Relaxed crystal structures

Zr5N6 (R-3m), relaxed in r2SCAN:
{"group": "R-3m", "cell": {"a": 3.262, "c": 42.968}, "sites": [["Zr", "3a", 0, 0, 0], ["N", "6c", 0, 0, 0.3029], ["Zr", "6c", 0, 0, 0.3947], ["N", "6c", 0, 0, 0.0923], ["Zr", "6c", 0, 0, 0.2104], ["N", "6c", 0, 0, 0.4832]]}

Zr11N12 (P-3m1), relaxed in PBEsol:
{"group": "P-3m1", "cell": {"a": 3.277, "c": 29.435}, "sites": [["Zr", "1a", 0, 0, 0], ["N", "2d", "1/3", "2/3", 0.0439], ["Zr", "2d", "2/3", "1/3", 0.0879], ["N", "2c", 0, 0, 0.132], ["Zr", "2d", "1/3", "2/3", 0.176], ["N", "2d", "2/3", "1/3", 0.2196], ["Zr", "2c", 0, 0, 0.2637], ["N", "2d", "1/3", "2/3", 0.3088], ["Zr", "2d", "2/3", "1/3", 0.3526], ["N", "2c", 0, 0, 0.3927], ["Zr", "2d", "1/3", "2/3", 0.4491], ["N", "2d", "2/3", "1/3", 0.4706]]}

Zr11N12 (R-3m), relaxed in r2SCAN:
{"group": "R-3m", "cell": {"a": 3.286, "c": 91.426}, "sites": [["Zr", "3a", 0, 0, 0], ["N", "6c", 0, 0, 0.3478], ["Zr", "6c", 0, 0, 0.3049], ["N", "6c", 0, 0, 0.0439], ["Zr", "6c", 0, 0, 0.2737], ["N", "6c", 0, 0, 0.4068], ["Zr", "6c", 0, 0, 0.0875], ["N", "6c", 0, 0, 0.2298], ["Zr", "6c", 0, 0, 0.1187], ["N", "6c", 0, 0, 0.4647], ["Zr", "6c", 0, 0, 0.1834], ["N", "6c", 0, 0, 0.1568]]}

Zr19N20 (P-3m1), relaxed in r2SCAN:
{"group": "P-3m1", "cell": {"a": 3.25, "c": 51.899}, "sites": [["Zr", "1a", 0, 0, 0], ["N", "2d", "1/3", "2/3", 0.0244], ["Zr", "2d", "2/3", "1/3", 0.0517], ["N", "2d", "1/3", "2/3", 0.079], ["Zr", "2c", 0, 0, 0.1033], ["N", "2d", "2/3", "1/3", 0.1278], ["Zr", "2d", "1/3", "2/3", 0.1552], ["N", "2d", "2/3", "1/3", 0.1824], ["Zr", "2c", 0, 0, 0.2065], ["N", "2d", "1/3", "2/3", 0.2312], ["Zr", "2d", "2/3", "1/3", 0.2586], ["N", "2d", "1/3", "2/3", 0.2857], ["Zr", "2c", 0, 0, 0.3097], ["N", "2d", "2/3", "1/3", 0.3349], ["Zr", "2d", "1/3", "2/3", 0.3624], ["N", "2c", 0, 0, 0.3851], ["Zr", "2d", "2/3", "1/3", 0.413], ["N", "2c", 0, 0, 0.4369], ["Zr", "2d", "1/3", "2/3", 0.4694], ["N", "2d", "2/3", "1/3", 0.4822]]}

Zr19N20 (R-3m), relaxed in r2SCAN:
{"group": "R-3m", "cell": {"a": 3.256, "c": 155.027}, "sites": [["Zr", "3a", 0, 0, 0], ["N", "6c", 0, 0, 0.3415], ["Zr", "6c", 0, 0, 0.316], ["N", "6c", 0, 0, 0.3597], ["Zr", "6c", 0, 0, 0.0345], ["N", "6c", 0, 0, 0.2906], ["Zr", "6c", 0, 0, 0.3852], ["N", "6c", 0, 0, 0.2724], ["Zr", "6c", 0, 0, 0.0691], ["N", "6c", 0, 0, 0.4108], ["Zr", "6c", 0, 0, 0.247], ["N", "6c", 0, 0, 0.0948], ["Zr", "6c", 0, 0, 0.4364], ["N", "6c", 0, 0, 0.2217], ["Zr", "6c", 0, 0, 0.1206], ["N", "6c", 0, 0, 0.4616], ["Zr", "6c", 0, 0, 0.1957], ["N", "6c", 0, 0, 0.479], ["Zr", "6c", 0, 0, 0.1565], ["N", "6c", 0, 0, 0.1726]]}

Zr19N20 (I4/m), relaxed in r2SCAN:
{"group": "I4/m", "cell": {"a": 10.231, "c": 9.155}, "sites": [["Zr", "2b", 0, 0, 0.5], ["Zr", "8h", 0.2928, 0.0973, 0], ["Zr", "8h", 0.4059, 0.7943, 0], ["Zr", "4d", 0, 0.5, 0.25], ["Zr", "16i", 0.1964, 0.9009, 0.2434], ["N", "4c", 0, 0.5, 0], ["N", "8h", 0.2087, 0.8958, 0], ["N", "8h", 0.3967, 0.3005, 0], ["N", "4e", 0, 0, 0.2571], ["N", "16i", 0.3005, 0.1002, 0.25]]}

Zr19N20 (R3m), relaxed in r2SCAN:
{"group": "R3m", "cell": {"a": 6.437, "c": 40.086}, "sites": [["Zr", "3a", 0, 0, 0], ["Zr", "9b", 0.5004, 0.4996, 0.0002], ["N", "3a", 0, 0, 0.6978], ["N", "9b", 0.4993, 0.5007, 0.6979], ["Zr", "3a", 0, 0, 0.3988], ["Zr", "9b", 0.5027, 0.4973, 0.4011], ["N", "3a", 0, 0, 0.7681], ["N", "9b", 0.5064, 0.4936, 0.7672], ["Zr", "9b", 0.4991, 0.5009, 0.1319], ["N", "3a", 0, 0, 0.4989], ["N", "9b", 0.4921, 0.5079, 0.5013], ["Zr", "3a", 0, 0, 0.8678], ["Zr", "9b", 0.4971, 0.5029, 0.8649], ["N", "3a", 0, 0, 0.2302], ["N", "9b", 0.4974, 0.5026, 0.2306], ["Zr", "3a", 0, 0, 0.5989], ["Zr", "9b", 0.5005, 0.4995, 0.5989], ["N", "3a", 0, 0, 0.301], ["N", "9b", 0.4999, 0.5001, 0.3011]]}
